Relaxed crystal structures

BiTeSe (P21/c), relaxed in r2SCAN:
{"group": "P2_1/c", "cell": {"a": 8.848, "b": 4.225, "c": 10.401, "beta": 93.21}, "sites": [["Bi", "4e", 0.2874, 0.2007, 0.2652], ["Te", "4e", -0.0204, 0.1745, 0.1142], ["Se", "4e", 0.6154, 0.1946, 0.3869]]}

BiSe2 (P21/c), no spin, relaxed in r2SCAN:
{"group": "P2_1/c", "cell": {"a": 8.712, "b": 4.132, "c": 9.337, "beta": 93.9}, "sites": [["Bi", "4e", 0.2736, 0.1887, 0.2763], ["Se", "4e", -0.0139, 0.1477, 0.1092], ["Se", "4e", 0.6229, 0.1915, 0.3929]]}

HfAsSe (Immm), relaxed in r2SCAN:
{"group": "Immm", "cell": {"a": 3.654, "b": 5.203, "c": 12.7}, "sites": [["Hf", "4i", 0, 0, 0.3686], ["As", "4g", 0, 0.2383, 0], ["Se", "4j", 0.5, 0, 0.2113]]}
